Relaxed structures: PdS2 on MgAl2Se4

In the stack, the two sheets are strained by up to about 3% to share a cell.

The stack (Al24Mg12Pd10S20Se48), relaxed in r2SCAN+rVV10:
114
Lattice="7.7338 0 0 -4.075 19.7169 0 0 0 28.2494" pbc="T T F"
Se 1.905 3.275 6.985
Se 5.771 3.275 6.985
Se -0.062 6.562 6.984
Se 3.805 6.561 6.984
Se -2.032 9.849 6.984
Se 1.835 9.849 6.984
Se -0.133 13.134 6.984
Se 3.734 13.134 6.984
Se -2.1 16.42 6.984
Se 1.767 16.42 6.984
Se -4.07 19.708 6.985
Se -0.203 19.707 6.985
Al -0.025 2.192 8.058
Al 3.842 2.192 8.058
Al 1.876 5.479 8.059
Al 5.743 5.479 8.059
Al -0.093 8.764 8.054
Al 3.774 8.764 8.054
Al -2.062 12.051 8.057
Al 1.804 12.051 8.057
Al -0.161 15.336 8.059
Al 3.706 15.336 8.059
Al -2.13 18.622 8.054
Al 1.737 18.622 8.054
Se -0.03 2.209 10.34
Se 3.837 2.209 10.34
Se 1.86 5.49 10.341
Se 5.728 5.49 10.341
Se -0.097 8.779 10.334
Se 3.769 8.779 10.334
Se -2.068 12.068 10.338
Se 1.799 12.068 10.338
Se -0.177 15.35 10.341
Se 3.69 15.35 10.341
Se -2.135 18.638 10.335
Se 1.732 18.638 10.336
Mg 0.006 0.004 11.777
Mg 3.873 0.004 11.777
Mg 1.905 3.283 11.8
Mg 5.772 3.283 11.8
Mg -0.088 6.579 11.783
Mg 3.779 6.579 11.782
Mg -2.032 9.864 11.776
Mg 1.835 9.864 11.776
Mg -0.133 13.141 11.8
Mg 3.734 13.141 11.799
Mg -2.126 16.437 11.783
Mg 1.741 16.437 11.783
Se 1.932 1.076 13.243
Se 5.8 1.076 13.24
Se -0.034 4.37 13.242
Se 3.832 4.37 13.238
Se 1.856 7.654 13.233
Se 5.725 7.655 13.231
Se -0.108 10.935 13.23
Se 3.761 10.934 13.226
Se -2.069 14.23 13.237
Se 1.797 14.228 13.231
Se -0.184 17.515 13.237
Se 3.685 17.515 13.237
Al 1.924 1.095 15.526
Al 5.792 1.094 15.522
Al -0.045 4.384 15.525
Al 3.819 4.38 15.519
Al 1.853 7.667 15.514
Al 5.727 7.668 15.512
Al 3.753 10.95 15.504
Al -0.12 10.954 15.51
Al -2.078 14.234 15.518
Al 1.786 14.227 15.511
Al -0.188 17.521 15.519
Al 3.686 17.521 15.519
Se 3.868 0.008 16.598
Se 7.731 0.004 16.605
Se 1.89 3.3 16.605
Se 5.753 3.3 16.595
Se -0.068 6.588 16.605
Se 3.804 6.59 16.578
Se 1.817 9.877 16.567
Se 5.68 9.868 16.58
Se 3.731 13.145 16.579
Se -0.135 13.15 16.593
Se -2.116 16.432 16.601
Se 1.751 16.426 16.572
S 2.254 1.294 19.976
S 6.937 2.115 19.987
S 6.078 5.237 19.966
S 3.008 6.06 19.995
S 2.175 9.172 20.014
S -0.868 10.007 20.003
S -1.74 13.124 19.978
S 2.93 13.956 19.989
S 2.089 17.087 19.995
S -0.966 17.897 19.986
Pd 0.311 0.166 20.6
Pd 4.181 0.173 20.597
Pd 0.268 4.111 20.592
Pd 4.133 4.111 20.588
Pd 0.229 8.048 20.604
Pd 4.099 8.052 20.598
Pd 0.19 12.001 20.597
Pd 4.051 11.999 20.591
Pd 0.142 15.944 20.592
Pd 4.011 15.947 20.591
S 5.247 2.166 21.21
S 2.192 2.987 21.217
S 1.331 6.098 21.232
S 6.017 6.926 21.212
S 5.164 10.049 21.211
S 2.111 10.879 21.231
S 1.249 13.996 21.224
S -1.802 14.818 21.216
S -2.653 17.933 21.214
S 2.025 18.768 21.248
